Relaxed structures from a DFT study of the aqueous cleavage of the Si-C bond of Si(OSiH3)2(OH)-CH3 (a cluster model of a low-k organosilicate) by HF2⁻; 3 further explicit waters

They can include metastable forms and fragments. Learned potentials proposed many of the starting structures.

The reactants' complex (1 C, 2 F, 17 H, 6 O and 3 Si atoms, charge -1, singlet), relaxed in B3LYP-D4 in a continuum of water:
29
pbc="F F F"
O 1.154 -0.681 1.031
Si 0.584 -1.257 -0.393
O 1.446 -0.642 -1.631
Si 2.038 0.519 -2.627
O -0.97 -0.729 -0.603
Si -2.545 -1.142 -0.304
C 0.649 -3.094 -0.378
F -1.862 1.909 2.705
F -0.507 3.042 1.224
O 1.853 1.865 1.243
O -0.957 2.114 -1.277
O -0.872 -0.659 3.027
H 1.434 0.279 1.096
H 1.008 0.915 -3.615
H 2.459 1.705 -1.842
H 3.212 -0.042 -3.337
H -3.247 -1.293 -1.6
H -3.182 -0.062 0.48
H -2.602 -2.419 0.445
H 0.077 -3.495 0.474
H 1.689 -3.446 -0.29
H 0.22 -3.506 -1.305
H -1.245 2.438 2.025
H 2.32 2.155 0.445
H 0.993 2.359 1.232
H -0.955 1.15 -1.142
H -0.808 2.479 -0.376
H -1.244 0.239 2.916
H -0.142 -0.7 2.376

The products' complex (1 C, 2 F, 17 H, 6 O and 3 Si atoms, charge -1, singlet), relaxed in B3LYP-D4 in a continuum of water:
29
pbc="F F F"
O -1.66 1.214 -0.351
Si -0.535 0.76 -1.397
O -1.149 -0.249 -2.491
Si -1.471 -1.719 -3.159
O 0.778 0.153 -0.681
Si 2.15 -0.759 -0.718
C -1.803 -2.171 0.687
F -0.932 2.141 1.821
F -0.037 2.045 -2.241
O 1.21 3.349 0.925
O 0.351 0.104 2.855
O 2.776 1.38 2.197
H -1.383 1.606 0.556
H -2.896 -2.052 -2.932
H -1.201 -1.635 -4.613
H -0.607 -2.752 -2.543
H 3.325 0.127 -0.882
H 2.077 -1.703 -1.86
H 2.247 -1.514 0.549
H -0.776 -2.079 0.307
H -2.515 -1.875 -0.097
H -1.992 -3.214 0.98
H -1.93 -1.512 1.557
H 1.264 4.235 1.31
H 0.369 2.957 1.287
H 0.164 -0.649 2.276
H -0.179 0.855 2.473
H 2.007 0.828 2.461
H 2.35 2.128 1.724

An intermediate (1 C, 2 F, 17 H, 6 O and 3 Si atoms, charge -1, singlet), relaxed in B3LYP-D4 in a continuum of water:
29
pbc="F F F"
O -0.772 -0.685 -1.357
Si -0.68 0.918 -0.851
O 0.57 0.266 0.499
Si 0.272 0.351 2.147
O -1.576 1.37 0.479
Si -3.063 2.01 0.771
C 0.647 2.039 -1.513
F -1.915 1.4 -1.945
F 2.667 -0.713 -0.129
O 1.706 -1.641 -2.458
O 2.17 -3.017 1.056
O -0.557 -2.932 0.336
H -1.441 -0.827 -2.044
H 0.194 1.751 2.614
H 1.458 -0.288 2.771
H -0.934 -0.407 2.535
H -3.199 3.349 0.15
H -4.138 1.122 0.264
H -3.193 2.139 2.242
H 1.561 1.468 -1.739
H 0.915 2.784 -0.746
H 0.33 2.571 -2.421
H 1.511 -0.156 0.195
H 0.789 -1.394 -2.23
H 2.196 -1.335 -1.661
H 2.433 -2.155 0.644
H 2.276 -2.879 2.009
H -0.614 -2.135 -0.23
H 0.386 -2.975 0.61

An intermediate (1 C, 2 F, 17 H, 6 O and 3 Si atoms, charge -1, singlet), relaxed in B3LYP-D4 in a continuum of water:
29
pbc="F F F"
O 0.947 -1.183 0.027
Si 0.018 0.129 -0.493
O 0.327 0.785 -1.999
Si -0.114 0.494 -3.552
O 1.297 1.281 0.192
Si 2.115 2.427 -0.675
C -1.311 0.876 0.584
F -1.08 -1.047 -1.221
F 1.667 1.123 2.554
O -0.382 -2.741 1.898
O -2.734 -2.516 0.358
O 0.037 -0.778 3.849
H 1.785 -0.918 0.433
H 0.581 1.498 -4.395
H 0.295 -0.863 -3.992
H -1.578 0.644 -3.742
H 2.99 1.841 -1.718
H 2.982 3.133 0.305
H 1.21 3.428 -1.289
H -2.304 0.432 0.429
H -1.043 0.761 1.646
H -1.374 1.958 0.387
H 1.508 1.202 1.533
H 0.154 -2.267 1.221
H -1.278 -2.752 1.494
H -2.198 -2 -0.284
H -2.948 -3.342 -0.102
H 0.588 -0.129 3.37
H -0.158 -1.477 3.182
